Relaxed structures: Fddd Ag2SeO4(001) on R3m InSe(0001)

3 cells of Ag2SeO4(001) on 7 of InSe(0001), with [3-10] along [41-50]; the film is strained by +3.1% and +2.4% in the plane and −2.4% along its normal. The learned potential PET-MAD placed the film on the substrate, for up to three pairs of terminations. DFT then relaxed up to 6 Å on each side of the interface, with the rest of the substrate held and the rest of the film rigid, and the same atoms of each slab alone.

The strained slab of Fddd Ag2SeO4(001) alone (42 Ag, 84 O and 21 Se atoms), relaxed in r2SCAN+rVV10:
147
Lattice="-2.011 10.4495 0 -8.044 -6.9663 0 0 0 34.56" pbc="T T F"
O -8.513 -2.531 6.859
O -2.479 -1.371 6.86
O -7.777 0.177 6.861
O -1.744 1.338 6.859
O -6.504 3.274 6.859
O -5.765 5.982 6.86
Se -8.145 -1.177 7.74
Se -2.112 -0.016 7.739
Se -6.134 4.628 7.739
Ag -7.682 -4.752 7.788
Ag -4.586 -2.241 7.788
Ag -5.672 1.051 7.789
Ag -8.61 2.406 7.788
Ag -2.575 3.563 7.788
Ag -3.659 6.854 7.788
O -6.791 -1.509 8.662
O -0.758 -0.346 8.662
O -3.465 0.314 8.663
O -4.781 4.295 8.661
O -7.487 4.959 8.663
O -1.454 6.117 8.663
O -7.811 -4.365 10.081
O -4.454 -2.643 10.079
O -5.799 1.44 10.082
O -8.475 2.001 10.078
O -2.443 3.163 10.079
O -3.789 7.246 10.081
Ag -6.64 -1.845 10.957
Ag -3.621 0.625 10.964
Se -7.139 1.717 11.009
Se -1.107 2.878 11.009
Ag -4.629 3.96 10.957
Ag -7.644 5.269 10.964
Ag -1.611 6.431 10.964
Se -5.129 7.522 11.009
Ag -2.617 9.764 10.957
O -7.48 0.394 11.947
O -1.447 1.555 11.947
O -5.469 6.199 11.947
O -8.812 -2.773 11.957
O -2.779 -1.612 11.957
O -6.801 3.033 11.957
O -6.475 -4.832 13.138
O -5.796 -2.195 13.127
O -4.464 0.973 13.138
O -9.818 2.449 13.127
O -3.785 3.61 13.127
O -2.453 6.779 13.138
Se -6.134 -3.51 14.092
Ag -3.595 -1.278 14.109
Ag -6.659 0.044 14.1
Ag -0.626 1.205 14.1
Se -4.123 2.295 14.092
Ag -7.617 3.367 14.109
Ag -1.584 4.527 14.109
Ag -4.648 5.85 14.1
Se -2.112 8.1 14.092
O -4.805 -3.796 15.041
O -7.457 -3.217 15.047
O -8.827 0.848 15.041
O -2.794 2.009 15.041
O -5.446 2.588 15.047
O -3.435 8.393 15.047
O -3.806 -0.886 16.347
O -7.828 3.758 16.347
O -1.795 4.919 16.347
O -6.458 -0.312 16.351
O -0.425 0.849 16.351
O -4.447 5.493 16.351
Ag -7.673 -2.848 17.292
Se -5.132 -0.605 17.302
Ag -8.627 0.466 17.283
Ag -2.594 1.627 17.283
Ag -5.662 2.957 17.292
Se -9.154 4.039 17.302
Se -3.121 5.2 17.302
Ag -6.616 6.272 17.283
Ag -3.651 8.762 17.292
O -6.801 -5.095 18.265
O -5.469 -1.928 18.255
O -4.79 0.71 18.265
O -9.491 2.716 18.255
O -3.458 3.877 18.255
O -2.779 6.516 18.265
O -8.486 -2.51 19.447
O -2.453 -1.349 19.447
O -7.807 0.127 19.436
O -1.774 1.288 19.436
O -6.475 3.295 19.447
O -5.796 5.932 19.436
Ag -7.617 -4.761 20.418
Ag -4.648 -2.278 20.409
Se -8.145 -1.188 20.401
Se -2.112 -0.027 20.401
Ag -5.606 1.044 20.418
Ag -8.67 2.366 20.409
Ag -2.637 3.527 20.409
Se -6.134 4.617 20.401
Ag -3.595 6.85 20.418
O -6.816 -1.474 21.35
O -0.783 -0.313 21.35
O -4.805 4.331 21.35
O -3.435 0.266 21.356
O -7.457 4.91 21.356
O -1.424 6.071 21.356
O -7.828 -4.37 22.655
O -4.447 -2.635 22.66
O -5.817 1.436 22.655
O -8.469 2.01 22.66
O -2.436 3.171 22.66
O -3.806 7.241 22.655
Ag -6.582 -1.909 23.635
Ag -3.683 0.707 23.639
Se -7.142 1.72 23.6
Se -1.109 2.882 23.6
Ag -4.571 3.896 23.635
Ag -7.705 5.351 23.639
Ag -1.672 6.512 23.639
Se -5.131 7.526 23.6
Ag -2.56 9.701 23.635
O -8.823 -2.747 24.529
O -2.791 -1.586 24.529
O -7.467 0.379 24.525
O -1.434 1.54 24.525
O -6.813 3.058 24.529
O -5.456 6.185 24.525
O -6.293 -4.907 25.912
O -5.985 -2.105 25.908
O -4.282 0.898 25.912
O -3.974 3.7 25.908
O -2.271 6.704 25.912
O -1.963 9.505 25.908
Se -6.141 -3.504 26.831
Ag -3.564 -1.379 26.757
Ag -6.709 0.186 26.758
Ag -0.676 1.347 26.758
Se -4.13 2.301 26.831
Ag -7.586 3.265 26.757
Ag -1.553 4.426 26.757
Ag -4.698 5.992 26.758
Se -2.119 8.106 26.831
O -4.748 -3.59 27.717
O -7.54 -3.419 27.71
O -8.77 1.054 27.717
O -2.736 2.215 27.717
O -5.529 2.386 27.71
O -3.518 8.191 27.71
